Relaxed surfaces of CsNaPd4As4 (Amm2)

Miller indices refer to the conventional cell with roughly a = 11.6 Å, b = 7.2 Å, c = 5.5 Å. A slab's termination, or an adsorbate's site, needn't be the most stable one. Unless it was free, the lattice is the bulk crystal's, which may come from another functional.

A (100) slab with O added as an adsorbate (8 As, 2 Cs, 2 Na, 1 O and 8 Pd atoms), relaxed in RPBE with the first 17 atoms held:
21
Lattice="5.7766 0 0 0 7.2104 0 0 0 28.6471" pbc="T T F"
Cs 4.063 0 7.335
As 3.943 3.605 9.446
As 1.061 0 9.517
Pd 5.775 2.18 10.407
Pd 5.775 5.03 10.407
Pd 2.898 1.43 10.453
Pd 2.898 5.78 10.453
As 4.763 0 11.337
As 1.859 3.605 11.287
Na 4.52 3.605 13.035
Na 1.631 0 13.112
As 1.875 3.605 14.81
As 4.748 0 14.86
Pd 2.886 1.425 15.74
Pd 0.01 2.175 15.694
Pd 0.01 5.036 15.694
Pd 2.886 5.786 15.74
As 1.046 0 16.66
As 3.972 3.605 16.673
O 3.857 3.605 18.404
Cs 1.027 3.606 19.15

A (100) slab with O added as an adsorbate (8 As, 2 Cs, 2 Na, 1 O and 8 Pd atoms), relaxed in RPBE with the first 17 atoms held:
21
Lattice="5.7766 0 0 0 7.2104 0 0 0 28.6471" pbc="T T F"
Cs 4.063 0 7.335
As 3.943 3.605 9.446
As 1.061 0 9.517
Pd 5.775 2.18 10.407
Pd 5.775 5.03 10.407
Pd 2.898 1.43 10.453
Pd 2.898 5.78 10.453
As 4.763 0 11.337
As 1.859 3.605 11.287
Na 4.52 3.605 13.035
Na 1.631 0 13.112
As 1.875 3.605 14.81
As 4.748 0 14.86
Pd 2.886 1.425 15.74
Pd 0.01 2.175 15.694
Pd 0.01 5.036 15.694
Pd 2.886 5.786 15.74
As 3.947 3.611 16.6
As 1.084 0.005 16.761
O 0.96 0.145 18.466
Cs 1.146 3.103 19.014

A (100) slab with O added as an adsorbate (8 As, 2 Cs, 2 Na, 1 O and 8 Pd atoms), relaxed in RPBE with the first 17 atoms held:
21
Lattice="5.7766 0 0 0 7.2104 0 0 0 28.6471" pbc="T T F"
Cs 4.063 0 7.335
As 3.943 3.605 9.446
As 1.061 0 9.517
Pd 5.775 2.18 10.407
Pd 5.775 5.03 10.407
Pd 2.898 1.43 10.453
Pd 2.898 5.78 10.453
As 4.763 0 11.337
As 1.859 3.605 11.287
Na 4.52 3.605 13.035
Na 1.631 0 13.112
As 1.875 3.605 14.81
As 4.748 0 14.86
Pd 2.886 1.425 15.74
Pd 0.01 2.175 15.694
Pd 0.01 5.036 15.694
Pd 2.886 5.786 15.74
As 3.945 3.605 16.593
As 1.085 0 16.775
O 0.927 0 18.478
Cs 1.134 3.605 18.956

A (100) slab (8 As, 2 Cs, 2 Na and 8 Pd atoms), relaxed in RPBE with the first 17 atoms held:
20
Lattice="5.7766 0 0 0 7.2104 0 0 0 28.6471" pbc="T T F"
Cs 4.063 0 7.335
As 3.943 3.605 9.446
As 1.061 0 9.517
Pd 5.775 2.18 10.407
Pd 5.775 5.03 10.407
Pd 2.898 1.43 10.453
Pd 2.898 5.78 10.453
As 4.763 0 11.337
As 1.859 3.605 11.287
Na 4.52 3.605 13.035
Na 1.631 0 13.112
As 1.875 3.605 14.81
As 4.748 0 14.86
Pd 2.886 1.425 15.74
Pd 0.01 2.175 15.694
Pd 0.01 5.036 15.694
Pd 2.886 5.786 15.74
As 3.95 3.605 16.62
As 1.055 0 16.692
Cs 1.167 3.605 18.808
